Relaxed crystal structures

Sr4Mg3 (I4/mmm), relaxed in r2SCAN:
{"group": "I4/mmm", "cell": {"a": 4.097, "c": 33.436}, "sites": [["Sr", "4e", 0, 0, 0.1617], ["Sr", "4e", 0, 0, 0.4361], ["Mg", "2a", 0, 0, 0], ["Mg", "4e", 0, 0, 0.2713]]}

K2MgSn (P63/m), relaxed in r2SCAN:
{"group": "P6_3/m", "cell": {"a": 14.461, "c": 5.298}, "sites": [["K", "6h", 0.4377, 0.335, 0.25], ["K", "6h", 0.2742, 0.4485, 0.25], ["Mg", "6h", 0.1298, 0.1427, 0.25], ["Sn", "6h", 0.25, 0.0231, 0.25]]}

Cs2MgGe (Cmcm), relaxed in r2SCAN:
{"group": "Cmcm", "cell": {"a": 11.817, "b": 8.62, "c": 6.716}, "sites": [["Cs", "8g", 0.1672, 0.3664, 0.25], ["Mg", "4a", 0, 0, 0], ["Ge", "4c", 0, 0.7693, 0.25]]}

K2MgSn (Cmcm), no spin, relaxed in r2SCAN:
{"group": "Cmcm", "cell": {"a": 11.112, "b": 10.454, "c": 5.152}, "sites": [["K", "8g", 0.179, 0.3704, 0.25], ["Mg", "4c", 0, 0.0747, 0.25], ["Sn", "4c", 0, 0.7894, 0.25]]}

Cs2MgSn (Cmcm), relaxed in r2SCAN:
{"group": "Cmcm", "cell": {"a": 12.09, "b": 11.81, "c": 5.209}, "sites": [["Cs", "8g", 0.1733, 0.3645, 0.25], ["Mg", "4c", 0, 0.0686, 0.25], ["Sn", "4c", 0, 0.8142, 0.25]]}

K2MgSi (P63/mmc), relaxed in r2SCAN:
{"group": "P6_3/mmc", "cell": {"a": 4.933, "c": 12.214}, "sites": [["K", "4f", "1/3", "2/3", 0.5887], ["Mg", "2b", 0, 0, 0.25], ["Si", "2c", "1/3", "2/3", 0.25]]}

K2MgSn (Cmcm), relaxed in r2SCAN:
{"group": "Cmcm", "cell": {"a": 11.112, "b": 10.454, "c": 5.152}, "sites": [["K", "8g", 0.179, 0.3704, 0.25], ["Mg", "4c", 0, 0.0747, 0.25], ["Sn", "4c", 0, 0.7894, 0.25]]}

K2MgSn (P21/m), no spin, relaxed in r2SCAN:
{"group": "P2_1/m", "cell": {"a": 6.869, "b": 5.119, "c": 8.507, "beta": 96.49}, "sites": [["K", "2e", 0.2267, 0.25, 0.5158], ["K", "2e", 0.6011, 0.25, 0.1721], ["Mg", "2e", 0.0874, 0.25, 0.0708], ["Sn", "2e", 0.7998, 0.25, 0.7803]]}

K2MgGe (P21/m), no spin, relaxed in r2SCAN:
{"group": "P2_1/m", "cell": {"a": 7.131, "b": 4.837, "c": 8.01, "beta": 90.24}, "sites": [["K", "2e", 0.1964, 0.25, 0.5157], ["K", "2e", 0.5596, 0.25, 0.1712], ["Mg", "2e", 0.0723, 0.25, 0.0778], ["Ge", "2e", 0.8195, 0.25, 0.8023]]}

K2MgSn (P21/m), relaxed in r2SCAN:
{"group": "P2_1/m", "cell": {"a": 6.867, "b": 5.119, "c": 8.509, "beta": 96.51}, "sites": [["K", "2e", 0.2268, 0.25, 0.5157], ["K", "2e", 0.6013, 0.25, 0.172], ["Mg", "2e", 0.0875, 0.25, 0.0709], ["Sn", "2e", 0.7998, 0.25, 0.7802]]}
